Relaxed structures from a DFT study of an O vacancy in amorphous In-Ga-Zn oxide (In:Ga:Zn = 2:1:2)

They can include metastable forms and reference structures, such as a clean host or a free molecule. Learned potentials proposed many of the starting structures, and made any amorphous part.

A periodic cell (Ga14In28O90Zn28, charge +2), relaxed in r2SCAN:
160
Lattice="12.6937 0 0 0 12.6937 0 0 0 12.6937" pbc="T T T"
In 10.58 9.294 0.08
O 10.043 0.32 0.219
Ga 5.611 6.617 0.359
O 8.82 10.529 0.527
Zn 6.922 9.97 0.556
O 0.374 12.6 0.624
In 2.815 4.628 0.974
O 2.784 1.944 1.214
O 1.918 8.672 1.248
In 1.093 10.649 1.206
Ga 4.664 2.071 1.351
In 11.617 1.247 1.462
O 4.744 3.901 1.474
O 5.891 11.347 1.455
In 0.055 7.318 1.559
Ga 9.157 12.034 1.617
In 8.242 2.824 1.695
O 12.203 5.112 1.738
O 11.872 9.745 1.709
O 7.992 0.81 2.129
O 1.939 6.327 2.063
O 5.886 6.318 2.123
O 10.258 2.807 2.259
In 4.144 10.913 2.55
O 4.369 8.882 2.741
O 5.122 1.047 2.791
Ga 10.879 4.437 2.837
O 9.691 5.859 2.76
Ga 2.78 7.894 2.823
O 2.187 11.424 2.83
O 10.631 12.358 2.779
Ga 6.558 12.426 2.943
O 0.085 1.813 3.103
O 7.295 3.897 3.114
In 7.706 6.027 3.087
In 2.093 1.858 3.174
O 2.549 3.938 3.16
O 8.136 11.357 3.221
Zn 11.334 10.593 3.422
In 4.796 4.749 3.459
O 12.33 7.142 3.606
In 1.008 5.27 3.691
O 7.551 8.164 3.665
O 3.748 6.588 3.999
Zn 10.377 7.206 4.016
In 9.245 0.586 4.129
In 5.559 7.809 4.152
O 5.293 11.573 4.196
O 10.316 9.117 4.298
O 11.921 4.276 4.435
O 1.885 8.632 4.359
In 8.427 9.825 4.602
Zn 1.799 10.744 4.623
O 7.211 1.041 4.848
Zn 11.938 2.26 4.787
O 6.384 5.867 4.775
Zn 7.01 3.087 4.862
O 5.02 3.16 4.851
In 4.862 0.945 4.966
O 2.759 1.143 5.003
Zn 12.57 8.631 4.963
O 12.544 10.683 4.978
O 10.014 2.232 5.085
O 1.268 5.722 5.736
O 9.856 6.229 5.693
O 9.577 11.961 5.722
In 2.808 7.371 5.825
Zn 7.878 5.889 6.061
O 4.832 8.344 6.118
O 2.985 10.869 6.109
O 12.681 1.071 6.151
O 7.164 10.382 6.156
In 11.86 5.437 6.299
O 7.867 3.925 6.416
In 4.998 10.51 6.424
Ga 1.724 1.504 6.53
Zn 4.207 3.793 6.516
O 11.996 7.633 6.562
In 11.565 11.934 6.593
In 7.617 12.537 6.616
Ga 9.441 2.932 6.657
O 5.418 12.599 6.756
O 3.721 5.689 6.853
O 2.245 3.246 7.001
O 7.848 7.486 7.202
In 10.027 7.681 7.291
O 10.799 3.924 7.383
Ga 2.052 5.042 7.496
Zn 5.236 6.94 7.509
Zn 1.872 10.16 7.466
O 5.139 2.556 7.635
O 2.075 8.212 7.637
O 8.503 1.672 7.728
O 9.797 9.615 7.866
O 0.134 10.896 7.961
O 2.39 0.828 8.137
Zn 4.36 0.818 8.123
In 7.729 9.544 8.088
Zn 0.318 7.662 8.241
In 6.835 3.435 8.341
O 0.453 5.665 8.262
O 6.169 5.484 8.437
O 7.974 11.787 8.544
O 10.805 12.358 8.569
O 5.754 10.316 8.674
Zn 7.851 6.395 8.979
Zn 1.289 12.126 9.046
Ga 9.357 0.616 9.052
O 9.919 6.456 9.09
Zn 11.12 10.365 9.102
Zn 2.287 2.668 9.216
O 2.888 4.686 9.329
O 4.595 7.452 9.342
O 2.546 10.564 9.305
In 10.447 4.29 9.405
Zn 2.902 8.432 9.468
O 8.345 4.265 9.558
O 0.462 3.24 9.659
O 11.863 8.362 9.662
Ga 6.531 11.853 9.697
O 5.312 0.504 9.796
O 7.44 8.252 9.802
O 10.444 2.158 9.996
In 4.719 5.466 10.126
In 1.065 5.245 10.346
O 5.701 3.507 10.395
In 5.586 9.033 10.469
O 0.537 0.43 10.594
O 8.36 0.46 10.638
Ga 12.222 2.007 10.57
Ga 10.881 7.062 10.678
O 1.739 7.284 10.67
Ga 4.918 1.94 10.903
O 3.092 1.995 10.883
O 11.557 5.296 10.943
Zn 0.499 8.725 11.062
O 10.74 10.674 11.119
Zn 2.805 10.772 11.173
Zn 7.372 4.137 11.29
O 6.414 10.956 11.34
O 3.759 9.121 11.398
Zn 7.812 7.427 11.538
Zn 9.122 11.675 11.534
O 6.567 5.874 11.603
Zn 12.205 11.817 11.642
Zn 9.43 1.803 11.707
O 0.908 10.404 11.797
O 9.593 7.703 11.853
In 2.002 0.875 12.276
O 1.395 4.53 12.264
Zn 2.795 7.753 12.348
O 11.952 2.414 12.377
O 3.938 6.143 12.411
O 12.057 7.759 12.379
Zn 5.227 12.132 12.426
O 8.527 3.282 12.467
O 5.507 1.387 12.569
O 6.346 8.3 12.579
O 3.292 11.914 12.635
Zn 12.2 4.302 12.692

A periodic cell (Ga14In28O90Zn28, charge +2), relaxed in HSE06:
160
Lattice="12.6937 0 0 0 12.6937 0 0 0 12.6937" pbc="T T T"
Zn 12.216 4.309 0
In 10.587 9.293 0.08
O 10.048 0.342 0.23
Ga 5.618 6.629 0.35
Zn 6.933 9.995 0.527
O 8.835 10.545 0.528
O 0.382 12.587 0.633
In 2.81 4.672 0.986
O 2.787 1.89 1.248
In 1.084 10.63 1.211
O 1.914 8.659 1.254
Ga 4.652 2.069 1.358
In 11.628 1.246 1.458
O 4.7 3.897 1.496
O 5.88 11.347 1.452
In 0.057 7.315 1.567
Ga 9.169 12.046 1.62
In 8.271 2.814 1.707
O 12.194 5.134 1.736
O 11.86 9.761 1.705
O 8.01 0.811 2.141
O 1.927 6.334 2.091
O 5.894 6.296 2.104
O 10.28 2.832 2.237
In 4.164 10.88 2.561
O 5.169 1.073 2.794
Ga 10.878 4.458 2.834
O 9.676 5.865 2.776
Ga 2.773 7.892 2.833
O 4.367 8.86 2.76
O 2.209 11.351 2.818
O 10.622 12.367 2.79
Ga 6.563 12.431 2.926
O 0.08 1.796 3.104
O 7.315 3.891 3.101
O 2.511 3.954 3.15
In 7.696 6.017 3.066
In 2.075 1.898 3.183
O 8.132 11.361 3.222
Zn 11.314 10.589 3.431
In 4.797 4.748 3.456
O 12.315 7.157 3.602
In 0.995 5.287 3.705
O 7.518 8.15 3.656
O 3.756 6.57 4.004
Zn 10.366 7.216 4.026
In 9.243 0.575 4.143
In 5.549 7.782 4.162
O 5.296 11.584 4.177
O 10.269 9.128 4.295
O 11.917 4.29 4.433
O 1.887 8.602 4.375
In 8.378 9.806 4.567
Zn 1.796 10.722 4.62
Zn 11.927 2.261 4.777
O 5.017 3.166 4.84
O 6.397 5.856 4.758
In 4.868 0.944 4.941
O 7.223 1.042 4.859
Zn 7.009 3.092 4.853
O 2.77 1.165 4.987
Zn 12.57 8.621 4.979
O 12.54 10.667 4.978
O 10.006 2.235 5.075
O 1.254 5.728 5.739
O 9.86 6.237 5.707
O 9.593 11.996 5.745
In 2.81 7.362 5.831
O 0.003 1.077 6.141
Zn 7.887 5.889 6.053
O 4.833 8.342 6.11
O 7.164 10.383 6.145
O 2.996 10.843 6.101
In 11.853 5.436 6.303
O 7.871 3.922 6.416
In 5.001 10.512 6.421
Ga 1.737 1.513 6.522
Zn 4.202 3.784 6.511
O 11.978 7.621 6.574
In 11.579 11.955 6.592
In 7.619 12.537 6.609
Ga 9.442 2.931 6.651
O 5.417 12.601 6.729
O 3.709 5.69 6.856
O 2.248 3.254 6.98
O 7.848 7.491 7.199
In 10.02 7.673 7.308
O 10.787 3.934 7.387
Ga 2.05 5.035 7.499
Zn 5.221 6.937 7.512
Zn 1.88 10.158 7.476
O 5.159 2.573 7.639
O 2.072 8.207 7.635
O 8.518 1.673 7.724
O 9.782 9.59 7.896
O 0.139 10.92 7.948
O 2.407 0.848 8.126
Zn 4.386 0.831 8.112
In 7.726 9.547 8.077
Zn 0.318 7.643 8.242
In 6.842 3.448 8.337
O 0.46 5.651 8.263
O 6.173 5.483 8.437
O 7.956 11.794 8.53
O 10.8 12.356 8.558
O 5.757 10.313 8.66
Ga 9.358 0.613 9.038
Zn 7.835 6.415 8.974
Zn 1.304 12.143 9.039
O 9.897 6.446 9.094
Zn 11.12 10.371 9.091
Zn 2.29 2.664 9.238
O 2.891 4.688 9.332
O 4.601 7.439 9.349
O 2.539 10.574 9.301
In 10.431 4.284 9.407
Zn 2.901 8.413 9.466
O 8.341 4.237 9.564
O 0.478 3.243 9.679
O 11.857 8.339 9.666
Ga 6.523 11.849 9.688
O 5.328 0.519 9.792
O 7.429 8.268 9.797
O 10.464 2.167 10.012
In 4.725 5.457 10.11
In 1.068 5.242 10.345
O 5.686 3.516 10.402
In 5.583 9.035 10.456
O 0.547 0.436 10.6
O 8.388 0.442 10.627
Ga 12.236 2.014 10.59
Ga 10.867 7.053 10.672
O 1.729 7.281 10.665
Ga 4.914 1.944 10.906
O 3.091 1.986 10.903
O 11.55 5.293 10.927
Zn 0.475 8.703 11.076
O 10.771 10.666 11.129
Zn 2.794 10.747 11.173
Zn 7.362 4.145 11.294
O 6.39 10.956 11.325
O 3.765 9.107 11.373
Zn 7.812 7.456 11.539
Zn 9.174 11.686 11.541
O 6.57 5.889 11.596
Zn 12.241 11.808 11.643
Zn 9.409 1.804 11.692
O 9.598 7.715 11.849
O 0.915 10.378 11.815
In 2.008 0.864 12.293
O 1.405 4.576 12.272
Zn 2.796 7.754 12.34
O 12.01 2.413 12.397
O 3.943 6.156 12.434
O 12.045 7.754 12.408
Zn 5.215 12.141 12.425
O 8.487 3.254 12.476
O 5.491 1.395 12.573
O 6.348 8.312 12.577
O 3.289 11.916 12.602

A periodic cell (Ga14In28O90Zn28, charge +2), relaxed in r2SCAN:
160
Lattice="12.6937 0 0 0 12.6937 0 0 0 12.6937" pbc="T T T"
Zn 12.196 4.288 0.007
O 3.446 11.711 0.039
In 10.572 9.25 0.073
O 10.249 0.177 0.219
Ga 5.62 6.538 0.303
O 8.795 10.387 0.629
O 0.435 12.557 0.675
In 2.832 4.583 0.934
O 2.852 1.769 1.234
O 1.937 8.63 1.224
In 1.076 10.586 1.211
Ga 4.716 1.961 1.294
O 4.764 3.799 1.366
Zn 7.072 9.442 1.399
In 11.679 1.215 1.499
O 6.01 11.154 1.482
In 0.066 7.29 1.563
Ga 9.259 11.959 1.564
In 8.284 2.749 1.673
O 12.224 5.095 1.744
O 11.882 9.659 1.724
O 8.069 0.727 2.051
O 5.9 6.216 2.073
O 1.964 6.289 2.058
O 10.285 2.767 2.3
In 4.136 10.904 2.434
O 4.381 8.85 2.663
O 5.24 1.001 2.76
O 9.748 5.838 2.789
Ga 2.812 7.845 2.807
O 2.184 11.348 2.845
O 10.694 12.288 2.795
Ga 10.93 4.391 2.859
In 7.757 5.978 2.948
Ga 6.612 12.344 2.889
O 0.141 1.829 3.113
O 2.6 3.891 3.099
O 7.319 3.866 3.056
In 2.15 1.797 3.173
O 7.423 8.428 3.15
O 8.199 11.353 3.245
In 4.818 4.677 3.343
Zn 11.357 10.511 3.449
O 12.393 7.125 3.62
In 1.083 5.236 3.708
O 3.825 6.524 3.975
In 9.306 0.53 4.11
Zn 10.47 7.152 4.054
In 5.587 7.787 4.057
O 5.296 11.516 4.15
O 10.274 9.048 4.283
O 1.973 8.585 4.366
O 11.987 4.259 4.452
In 8.415 9.777 4.549
O 6.627 6.029 4.706
Zn 1.849 10.712 4.659
O 7.276 1.02 4.841
Zn 11.988 2.232 4.804
Zn 7.093 3.058 4.819
O 5.105 3.177 4.78
In 4.956 0.916 4.935
O 2.847 1.089 4.989
Zn 12.691 8.573 4.995
O 12.578 10.601 4.991
O 10.069 2.18 5.085
O 1.331 5.785 5.725
O 9.959 6.212 5.736
O 9.643 11.936 5.729
In 2.901 7.374 5.85
O 0.056 1.021 6.129
Zn 8.01 5.84 6.061
O 4.925 8.299 6.055
O 7.213 10.321 6.124
O 3.016 10.789 6.149
In 11.942 5.415 6.33
In 5.045 10.481 6.318
Zn 4.256 3.79 6.435
O 7.948 3.881 6.374
Ga 1.773 1.552 6.481
O 12.071 7.626 6.593
In 11.633 11.875 6.61
In 7.702 12.502 6.604
Ga 9.515 2.88 6.66
O 2.271 3.323 6.696
O 5.481 12.551 6.735
O 3.792 5.695 6.874
O 7.899 7.445 7.21
In 10.105 7.664 7.334
O 10.861 3.889 7.387
O 5.182 2.522 7.529
Ga 2.12 4.999 7.466
Zn 5.389 6.907 7.461
O 2.188 8.228 7.73
Zn 2.052 10.214 7.692
O 8.55 1.643 7.75
O 9.838 9.592 7.889
Zn 4.346 0.801 8.046
O 0.208 10.883 8.02
O 2.393 0.987 8.136
In 7.77 9.486 8.074
In 6.906 3.324 8.29
O 0.543 5.646 8.254
Zn 0.395 7.667 8.258
O 6.256 5.379 8.353
O 7.972 11.74 8.531
O 5.751 10.177 8.601
O 10.834 12.326 8.554
Zn 7.906 6.323 8.985
Ga 9.404 0.575 9.104
O 9.971 6.412 9.099
Zn 11.143 10.366 9.147
Zn 1.24 12.27 9.067
O 2.94 4.58 9.305
O 4.776 7.324 9.349
O 2.733 11.05 9.314
Zn 2.343 2.61 9.356
In 10.473 4.239 9.412
O 8.376 4.226 9.535
Zn 3.025 8.085 9.49
Ga 6.408 11.742 9.507
O 5.347 0.487 9.68
O 0.511 3.194 9.672
O 11.898 8.323 9.67
O 7.515 8.195 9.821
O 10.495 2.135 9.985
In 4.835 5.319 10.029
In 1.091 5.181 10.339
O 5.769 3.381 10.365
In 5.682 8.977 10.524
Ga 12.248 2.006 10.628
O 0.497 0.41 10.689
O 8.488 0.396 10.697
Ga 10.925 7.018 10.697
O 1.729 7.209 10.698
Ga 4.995 1.808 10.907
O 11.599 5.252 10.94
O 3.164 1.879 10.973
Zn 0.524 8.716 11.069
O 10.61 10.623 11.123
Zn 2.818 10.717 11.146
O 3.736 9.02 11.215
O 6.59 10.924 11.18
Zn 7.439 4.038 11.272
Zn 8.723 11.354 11.474
O 6.595 5.786 11.568
Zn 7.842 7.377 11.571
Zn 12.034 11.842 11.736
Zn 9.554 1.666 11.762
O 0.886 10.421 11.778
O 9.628 7.585 11.905
O 1.402 4.428 12.248
In 2.1 0.669 12.304
O 11.858 2.417 12.408
O 8.597 3.182 12.444
O 3.929 6.112 12.421
Zn 2.813 7.724 12.357
O 12.087 7.734 12.372
Zn 5.441 11.917 12.447
O 5.582 1.21 12.551
O 6.387 8.241 12.659

A periodic cell (Ga14In28O90Zn28, charge +2), relaxed in HSE06:
160
Lattice="12.6937 0 0 0 12.6937 0 0 0 12.6937" pbc="T T T"
Zn 12.204 4.296 0.005
In 10.573 9.248 0.074
O 10.236 0.204 0.232
Ga 5.623 6.544 0.31
O 8.808 10.4 0.637
O 0.437 12.544 0.671
In 2.816 4.638 0.946
O 1.924 8.623 1.233
In 1.07 10.574 1.207
O 2.86 1.702 1.274
Ga 4.705 1.957 1.304
O 4.71 3.794 1.386
Zn 7.068 9.453 1.39
In 11.686 1.211 1.489
O 5.99 11.16 1.488
In 0.058 7.295 1.575
Ga 9.266 11.971 1.57
In 8.321 2.727 1.675
O 12.209 5.12 1.736
O 11.872 9.674 1.717
O 8.079 0.724 2.06
O 5.919 6.185 2.071
O 1.937 6.301 2.095
O 10.309 2.787 2.282
In 4.147 10.873 2.46
O 4.371 8.831 2.676
O 5.281 1.028 2.771
O 9.732 5.839 2.807
Ga 2.798 7.847 2.817
O 2.198 11.285 2.831
O 10.684 12.293 2.805
Ga 10.933 4.41 2.854
In 7.749 5.915 2.943
Ga 6.614 12.352 2.88
O 7.344 3.831 3.044
O 0.138 1.809 3.106
O 2.561 3.91 3.092
O 7.382 8.453 3.145
In 2.134 1.835 3.18
In 4.78 4.669 3.337
O 8.192 11.365 3.259
Zn 11.336 10.504 3.455
O 12.371 7.141 3.62
In 1.066 5.258 3.727
O 3.834 6.507 3.974
In 5.586 7.758 4.045
In 9.304 0.515 4.126
Zn 10.452 7.163 4.065
O 5.294 11.527 4.14
O 10.227 9.058 4.283
O 11.985 4.273 4.45
O 1.972 8.556 4.383
In 8.368 9.764 4.521
O 6.657 6.037 4.699
Zn 1.838 10.691 4.656
Zn 11.982 2.229 4.787
Zn 7.089 3.054 4.814
O 5.102 3.192 4.771
In 4.958 0.915 4.917
O 7.285 1.017 4.856
O 2.858 1.117 4.975
Zn 12.688 8.564 5.012
O 12.569 10.59 4.991
O 10.067 2.177 5.073
O 1.321 5.794 5.73
O 9.968 6.22 5.754
O 9.658 11.971 5.757
In 2.909 7.373 5.858
O 4.93 8.299 6.033
O 0.074 1.031 6.121
Zn 8.025 5.841 6.061
O 7.212 10.323 6.118
O 3.029 10.761 6.132
In 11.938 5.418 6.335
In 5.05 10.485 6.303
Zn 4.261 3.785 6.439
O 7.96 3.876 6.366
Ga 1.787 1.566 6.476
Ga 9.524 2.879 6.648
O 12.057 7.617 6.609
In 11.648 11.897 6.608
In 7.701 12.499 6.598
O 2.278 3.336 6.68
O 5.478 12.554 6.71
O 3.786 5.702 6.878
O 7.9 7.452 7.213
O 10.856 3.898 7.39
Zn 5.396 6.913 7.447
In 10.101 7.659 7.352
O 5.211 2.534 7.531
Ga 2.121 4.997 7.465
O 8.564 1.653 7.749
O 2.188 8.225 7.731
Zn 2.06 10.215 7.691
O 9.821 9.569 7.921
Zn 4.373 0.811 8.043
O 0.211 10.906 8.004
O 2.414 1.011 8.126
In 7.766 9.488 8.066
In 6.933 3.323 8.277
O 6.272 5.37 8.324
O 0.552 5.635 8.257
Zn 0.397 7.651 8.261
O 7.965 11.749 8.514
O 10.835 12.328 8.544
O 5.768 10.181 8.597
Zn 7.901 6.334 8.981
Ga 9.409 0.577 9.089
O 9.959 6.404 9.099
Zn 11.138 10.376 9.137
Zn 1.254 12.289 9.057
O 2.948 4.584 9.306
O 4.789 7.301 9.344
O 2.733 11.066 9.297
Zn 2.347 2.607 9.382
In 10.462 4.235 9.411
O 8.374 4.216 9.539
Zn 3.031 8.04 9.486
Ga 6.422 11.746 9.514
O 5.361 0.49 9.684
O 0.524 3.197 9.693
O 11.895 8.303 9.675
O 7.502 8.199 9.818
O 10.509 2.141 9.995
In 4.859 5.293 9.967
In 1.095 5.179 10.341
O 5.763 3.379 10.362
In 5.682 8.982 10.506
Ga 12.258 2.012 10.644
O 0.511 0.419 10.69
O 8.5 0.381 10.677
Ga 10.912 7.011 10.692
O 1.727 7.201 10.699
Ga 4.994 1.807 10.911
O 11.593 5.25 10.923
O 3.166 1.871 10.991
Zn 0.503 8.69 11.084
O 10.632 10.622 11.137
Zn 2.811 10.699 11.123
O 3.748 9.011 11.185
O 6.581 10.921 11.178
Zn 7.428 4.046 11.275
Zn 8.751 11.36 11.482
O 6.575 5.792 11.563
Zn 7.833 7.395 11.572
Zn 9.539 1.664 11.746
Zn 12.072 11.828 11.723
O 0.896 10.397 11.783
O 9.625 7.598 11.896
In 2.11 0.658 12.32
O 1.409 4.456 12.253
O 11.892 2.418 12.421
O 8.565 3.161 12.448
Zn 2.818 7.75 12.356
O 12.071 7.729 12.398
Zn 5.424 11.918 12.444
O 3.913 6.154 12.511
O 5.568 1.218 12.558
O 6.386 8.241 12.662
O 3.439 11.711 12.689

A periodic cell (Ga14In28O90Zn28, charge +2), relaxed in r2SCAN:
160
Lattice="12.6937 0 0 0 12.6937 0 0 0 12.6937" pbc="T T T"
Ga 5.433 6.952 0.069
O 12.047 7.505 0.075
O 9.898 0.261 0.154
O 6.938 8.245 0.274
Zn 6.925 10.14 0.283
In 10.477 8.904 0.424
O 8.887 10.452 0.356
O 0.422 12.477 0.431
In 2.77 4.528 0.983
O 2.835 1.642 1.103
In 11.54 0.931 1.273
Ga 4.656 1.975 1.259
O 5.697 11.242 1.33
O 4.718 3.791 1.388
In 0.983 10.622 1.362
O 2.545 9.273 1.527
O 2.053 6.622 1.619
Ga 9.058 11.905 1.558
In 8.288 2.759 1.709
O 11.762 4.697 1.807
In 12.602 6.601 1.804
O 11.829 9.807 1.832
O 5.879 6.417 1.872
O 9.689 7.556 1.913
In 7.688 7.411 2.022
O 7.956 0.702 2.107
O 10.195 2.369 2.523
In 3.977 10.676 2.468
O 5.255 1.066 2.7
O 10.537 12.203 2.711
O 0.007 1.728 2.805
O 2.217 3.609 2.837
Ga 6.458 12.274 2.756
Ga 2.805 7.887 2.886
O 7.913 11.041 2.866
In 2.002 1.342 2.975
Ga 11.756 3.325 3.029
O 2.091 11.708 2.978
O 7.474 3.963 3.103
In 5.496 4.721 3.094
O 4.475 8.754 3.111
Zn 11.259 10.566 3.51
O 12.144 7.023 3.773
Zn 10.184 7.462 3.753
In 9.423 0.801 3.995
O 3.466 6.397 4.031
O 7.521 8.105 3.962
O 5.174 11.571 4.087
In 5.529 7.647 4.436
O 1.859 8.746 4.36
In 2.14 4.633 4.535
O 5.068 3.25 4.618
In 8.336 9.987 4.552
O 12.442 3.894 4.654
O 10.246 9.221 4.652
In 4.923 1.077 4.776
O 7.407 1.18 4.793
Zn 7.101 3.122 4.841
Zn 1.787 10.916 4.818
O 2.817 1.135 4.883
Zn 12.636 8.628 4.9
O 6.104 5.735 4.99
O 12.5 10.665 5.061
O 10.29 2.089 5.325
O 9.82 6.269 5.306
O 9.407 11.876 5.456
In 11.88 5.684 5.581
Zn 7.908 5.973 5.659
O 1.286 5.942 5.872
In 2.753 7.566 5.905
Zn 12.042 2.523 6.074
O 7.075 10.463 6.094
O 7.951 4.065 6.346
Zn 4.829 4.346 6.256
O 4.772 8.425 6.254
In 4.946 10.677 6.341
O 2.278 3.525 6.396
O 2.891 10.903 6.381
Ga 2.109 1.661 6.501
O 11.968 7.649 6.503
In 7.612 12.647 6.49
O 5.462 0.084 6.565
Ga 9.406 2.99 6.608
In 11.103 11.182 6.607
O 0.379 1.113 6.73
O 3.725 5.831 6.888
O 7.885 7.598 7.001
In 9.975 7.731 6.958
O 10.928 3.92 7.197
O 5.354 2.861 7.365
Ga 2.164 5.013 7.577
Zn 5.23 7.003 7.577
O 8.461 1.781 7.734
O 1.942 8.314 7.681
O 9.968 9.685 7.774
Zn 4.685 1.145 7.994
In 7.742 9.647 7.958
Zn 2.034 10.307 8.026
O 2.783 1.185 8.123
Zn 0.263 7.48 8.151
O 0.124 10.804 8.155
O 10.878 12.592 8.171
Zn 0.17 0.093 8.402
In 6.973 3.511 8.382
O 6.234 5.549 8.407
O 0.636 5.615 8.446
O 8.111 11.826 8.36
O 5.809 10.561 8.508
Zn 7.871 6.511 8.788
O 9.898 6.483 8.788
Ga 9.408 0.642 8.925
In 10.529 4.24 9.216
Zn 11.347 9.963 9.243
O 2.956 4.53 9.332
Zn 2.363 2.583 9.387
O 4.511 7.357 9.372
Zn 2.691 7.958 9.434
O 5.674 0.755 9.62
O 8.469 4.307 9.598
O 7.253 8.397 9.607
O 0.498 3.13 9.728
O 12.003 8.14 9.73
O 3.149 9.889 9.708
Ga 6.757 11.978 9.679
O 10.431 2.094 9.9
In 5.242 9.243 10.083
In 4.772 5.404 10.174
O 0.486 0.382 10.405
O 5.848 3.547 10.397
In 1.094 5.112 10.438
Ga 10.753 6.941 10.418
O 8.456 0.257 10.535
Ga 12.168 1.944 10.622
O 11.458 5.232 10.842
Ga 5.095 1.963 10.891
O 1.764 7.123 10.897
O 3.259 1.97 10.984
O 10.95 10.493 11.069
O 6.279 10.935 11.191
Zn 7.478 4.352 11.336
Zn 7.79 7.637 11.288
Zn 0.364 8.379 11.387
Zn 12.513 11.52 11.4
O 6.564 6.076 11.461
Zn 9.44 11.562 11.454
Zn 9.351 1.767 11.632
O 9.624 7.76 11.55
Zn 2.941 10.072 11.628
O 1.01 10.067 11.941
O 4.395 8.52 12.043
In 2.109 0.652 12.092
O 11.679 2.338 12.347
O 3.971 5.803 12.267
Zn 5.158 12.117 12.338
O 1.172 4.503 12.41
O 5.617 1.308 12.527
O 8.498 3.243 12.465
O 3.303 11.714 12.524
Zn 11.925 4.232 12.633
Zn 2.754 7.411 12.559

A periodic cell (Ga14In28O90Zn28, charge +2), relaxed in HSE06:
160
Lattice="12.6937 0 0 0 12.6937 0 0 0 12.6937" pbc="T T T"
Ga 5.444 6.943 0.053
O 12.051 7.518 0.107
O 9.907 0.268 0.157
O 6.923 8.265 0.271
Zn 6.927 10.162 0.281
O 8.899 10.457 0.371
O 0.432 12.476 0.434
In 10.475 8.886 0.458
In 2.771 4.537 1
O 2.836 1.631 1.129
In 11.549 0.931 1.272
Ga 4.652 1.977 1.272
O 5.689 11.254 1.337
O 4.691 3.79 1.428
In 0.992 10.629 1.363
O 2.078 6.65 1.617
O 2.562 9.322 1.569
Ga 9.064 11.919 1.562
In 8.326 2.754 1.717
O 11.783 4.7 1.812
O 5.898 6.399 1.845
In 12.643 6.579 1.79
O 11.824 9.855 1.811
O 9.643 7.563 1.91
In 7.652 7.458 2.025
O 7.968 0.712 2.105
O 10.212 2.37 2.531
In 3.989 10.682 2.5
O 5.278 1.085 2.708
O 10.532 12.23 2.715
O 0.013 1.73 2.797
O 2.172 3.642 2.84
Ga 6.464 12.288 2.751
Ga 2.815 7.916 2.892
O 7.915 11.061 2.868
In 1.993 1.346 2.985
Ga 11.77 3.324 3.03
O 2.097 11.725 2.987
O 7.497 3.936 3.104
In 5.553 4.713 3.082
O 4.487 8.758 3.128
Zn 11.251 10.589 3.499
O 12.139 7.063 3.728
Zn 10.17 7.49 3.74
In 9.424 0.8 4.006
O 3.461 6.426 4.043
O 7.491 8.142 3.952
O 5.179 11.589 4.08
O 1.857 8.752 4.37
In 2.197 4.66 4.535
In 5.524 7.65 4.454
In 8.322 10.002 4.546
O 5.08 3.25 4.612
O 10.228 9.249 4.61
O 12.395 3.902 4.667
In 4.92 1.07 4.768
O 7.416 1.161 4.797
Zn 7.106 3.099 4.843
Zn 1.78 10.921 4.821
O 2.824 1.164 4.878
Zn 12.629 8.652 4.896
O 6.123 5.743 4.951
O 12.483 10.676 5.064
O 10.269 2.073 5.343
O 9.833 6.282 5.297
In 11.905 5.737 5.48
O 9.394 11.869 5.457
Zn 7.922 5.95 5.656
O 1.287 5.952 5.84
In 2.748 7.573 5.901
Zn 12.012 2.546 6.104
O 7.067 10.455 6.094
O 7.95 4.049 6.349
Zn 4.828 4.321 6.257
O 4.763 8.42 6.256
O 2.307 3.547 6.375
In 4.947 10.676 6.365
O 2.904 10.891 6.378
Ga 2.114 1.688 6.497
O 11.953 7.646 6.487
In 7.607 12.636 6.489
O 5.464 0.08 6.553
Ga 9.387 2.957 6.634
In 11.077 11.165 6.598
O 0.391 1.157 6.748
O 3.725 5.825 6.866
O 7.891 7.595 6.995
In 9.974 7.691 6.982
O 10.885 3.854 7.267
O 5.38 2.857 7.37
Ga 2.181 5.011 7.576
Zn 5.206 6.99 7.58
O 8.44 1.753 7.747
O 1.94 8.297 7.678
O 9.96 9.66 7.75
In 7.741 9.641 7.948
Zn 4.707 1.142 7.994
Zn 2.028 10.292 8.016
O 2.808 1.222 8.105
Zn 0.259 7.454 8.13
O 0.117 10.805 8.135
O 10.86 12.582 8.142
Zn 0.145 0.09 8.387
In 6.972 3.519 8.389
O 6.232 5.543 8.412
O 0.662 5.604 8.438
O 8.094 11.808 8.354
O 5.809 10.543 8.504
Zn 7.84 6.543 8.787
O 9.861 6.471 8.803
Ga 9.402 0.62 8.923
Zn 11.347 9.95 9.222
In 10.499 4.207 9.253
O 2.963 4.532 9.331
Zn 2.358 2.575 9.402
O 4.519 7.345 9.38
Zn 2.701 7.952 9.43
O 5.662 0.738 9.639
O 8.459 4.255 9.618
O 7.257 8.409 9.608
O 11.992 8.119 9.713
O 3.16 9.876 9.702
Ga 6.752 11.967 9.68
O 0.504 3.131 9.766
O 10.432 2.06 9.932
In 5.239 9.235 10.079
In 4.775 5.395 10.175
O 0.487 0.381 10.399
O 5.832 3.543 10.402
In 1.096 5.107 10.427
Ga 10.74 6.934 10.409
O 8.455 0.22 10.527
Ga 12.171 1.931 10.638
O 11.447 5.228 10.832
Ga 5.082 1.96 10.895
O 1.746 7.12 10.878
O 3.249 1.969 11.001
O 10.97 10.514 11.03
O 6.267 10.925 11.184
Zn 7.467 4.343 11.346
Zn 7.803 7.665 11.303
Zn 0.341 8.368 11.382
Zn 12.543 11.509 11.397
O 6.582 6.085 11.453
Zn 9.463 11.55 11.469
Zn 9.302 1.738 11.622
O 9.642 7.773 11.556
Zn 2.935 10.07 11.619
O 4.385 8.491 12.029
O 1.015 10.044 11.955
In 2.11 0.66 12.11
O 3.994 5.775 12.259
Zn 5.151 12.118 12.338
O 11.743 2.333 12.37
O 1.188 4.573 12.418
O 5.595 1.314 12.531
O 8.475 3.216 12.474
Zn 2.765 7.357 12.517
O 3.298 11.727 12.475
Zn 11.954 4.225 12.636
